Relaxed point defects in Ta2FeAl3 (P63/mmc)

Each is one defect in a periodic cell, named by the atoms that it adds and removes. Nearby atoms may have rearranged, and its site needn't be the most stable one. Unless it was free, the lattice is the bulk crystal's, which may come from another functional.

One Ta vacancy (Al24Fe8Ta15, net moment 0.7 μB), relaxed in r2SCAN:
47
Lattice="-5.0584 0 8.0416 -5.0584 0 -8.0416 5.0584 -8.7614 0" pbc="T T T"
Al -3.803 -3.649 -6.081
Al -5.055 -1.461 -6.092
Al -1.268 -8.041 -6.032
Al -2.545 -5.852 -6.023
Ta 0.015 -5.843 -4.458
Ta -2.537 -1.455 -4.532
Fe 0.012 -8.752 -4.036
Fe -2.637 -4.444 -3.983
Ta -2.487 -7.325 -3.534
Ta -5.064 -2.882 -3.533
Al 0.024 -7.286 -2
Al -1.339 -5.158 -1.999
Al 1.274 -5.106 -1.989
Al -2.604 -2.966 -2.008
Al -6.318 -0.732 -2.016
Al -3.766 -0.724 -2.016
Al -1.252 -0.732 -2.004
Ta -2.512 -7.339 -0.487
Ta 2.574 -7.283 -0.516
Ta -5.077 -2.895 -0.499
Ta -0.009 -2.926 -0.54
Fe -2.702 -4.478 -0.063
Fe -5.036 -8.646 -0.021
Fe -7.48 -4.42 -0.008
Fe -5.042 -0.005 -0.01
Al -5.05 -5.839 0.513
Ta 0.008 -5.837 0.508
Ta -7.586 -1.47 0.517
Ta -2.52 -1.461 0.503
Al -1.268 -3.643 1.942
Al -3.755 -8.049 2.035
Al -1.255 -8.027 2.004
Al 1.287 -8.034 1.986
Al -2.493 -5.855 2.011
Al -3.8 -3.626 2.017
Al -5.057 -1.469 2.009
Al -6.338 -3.621 2.068
Ta 0.002 -5.835 3.449
Ta -2.518 -1.464 3.489
Fe -2.545 -4.379 3.992
Fe -5.046 -0.009 4.005
Ta -2.484 -7.274 4.55
Ta -5.061 -2.935 4.557
Al 0.153 -7.203 5.955
Al -1.107 -5.032 5.951
Al -2.526 -2.917 6.028
Al -3.785 -0.739 6.031

One Fe vacancy (Al24Fe7Ta16, net moment 2.5 μB), relaxed in r2SCAN:
47
Lattice="-5.0584 0 8.0416 -5.0584 0 -8.0416 5.0584 -8.7614 0" pbc="T T T"
Al -1.27 -8.029 -6.162
Al -5.058 -1.462 -6.172
Al -2.524 -5.852 -6.024
Al -3.799 -3.638 -6.033
Ta 0 -5.859 -4.562
Ta -2.545 -1.454 -4.548
Fe -5.058 -0.013 -4.094
Fe -2.55 -4.381 -4.021
Ta -2.545 -7.307 -3.493
Ta -5.058 -2.922 -3.522
Al 0 -7.302 -2.05
Al -3.799 -5.123 -2.009
Al -1.26 -5.115 -2.031
Al 1.26 -5.115 -2.031
Al -2.524 -2.909 -2.017
Al -6.332 -0.727 -2.036
Al -3.785 -0.727 -2.036
Al -1.27 -0.732 -1.88
Ta -2.456 -7.267 -0.52
Ta 2.456 -7.267 -0.52
Ta 0 -3.001 -0.519
Ta -5.058 -2.914 -0.511
Fe -2.529 -4.381 0
Fe 2.529 -4.381 0
Fe -5.058 0 0
Ta -5.058 -5.76 0.519
Ta 0 -5.847 0.511
Ta -7.515 -1.494 0.52
Ta -2.602 -1.494 0.52
Al -3.789 -8.029 1.88
Al -1.273 -8.035 2.036
Al 1.273 -8.035 2.036
Al -2.534 -5.852 2.017
Al -6.319 -3.646 2.031
Al -3.798 -3.646 2.031
Al -1.259 -3.638 2.009
Al -5.058 -1.46 2.05
Ta 0 -5.839 3.522
Ta -2.513 -1.454 3.493
Fe -2.508 -4.381 4.021
Fe 0 -8.749 4.094
Ta -2.513 -7.307 4.548
Ta -5.058 -2.903 4.562
Al -1.259 -5.123 6.033
Al -2.534 -2.909 6.024
Al 0 -7.299 6.172
Al -3.789 -0.732 6.162

One Al vacancy (Al23Fe8Ta16), relaxed in r2SCAN:
47
Lattice="-5.0584 0 8.0416 -5.0584 0 -8.0416 5.0584 -8.7614 0" pbc="T T T"
Al -1.267 -8.028 -6.031
Al -2.529 -5.84 -6.031
Al -3.798 -3.628 -6.031
Al -5.055 -1.456 -6.031
Ta -0.038 -5.832 -4.523
Ta -2.529 -1.425 -4.54
Fe 0.03 -8.751 -4.028
Fe -2.529 -4.361 -4.01
Ta -2.529 -7.309 -3.504
Ta -5.048 -2.92 -3.505
Al 0 -7.296 -2.01
Al -3.801 -5.118 -2.005
Al -1.257 -5.118 -2.005
Al 1.257 -5.118 -2.016
Al -2.529 -2.92 -1.973
Al -6.329 -0.738 -2.029
Al -3.788 -0.738 -1.992
Al -1.27 -0.738 -1.992
Ta -2.529 -7.313 -0.559
Ta 2.529 -7.309 -0.516
Ta -5.069 -2.92 -0.516
Ta 0.01 -2.92 -0.516
Fe -5.029 -8.751 0.007
Fe -0.03 -8.751 0.007
Fe -2.529 -4.514 0.048
Fe -7.588 -4.361 -0.01
Ta -5.097 -5.832 0.503
Ta 0.038 -5.832 0.503
Ta -2.529 -1.477 0.53
Ta -7.588 -1.425 0.52
Al 1.267 -8.028 2.01
Al -3.769 -7.828 2.01
Al -1.29 -7.828 2.01
Al -3.792 -3.753 2.01
Al -1.266 -3.753 2.01
Al -6.319 -3.628 2.01
Al -5.061 -1.456 2.011
Ta 0.038 -5.832 3.518
Ta -2.529 -1.477 3.491
Fe -0.03 -8.751 4.014
Fe -2.529 -4.513 3.973
Ta -5.069 -2.92 4.537
Ta -2.529 -7.313 4.58
Al 0 -7.296 6.031
Al -1.257 -5.118 6.026
Al -2.529 -2.92 5.994
Al -3.788 -0.738 6.013
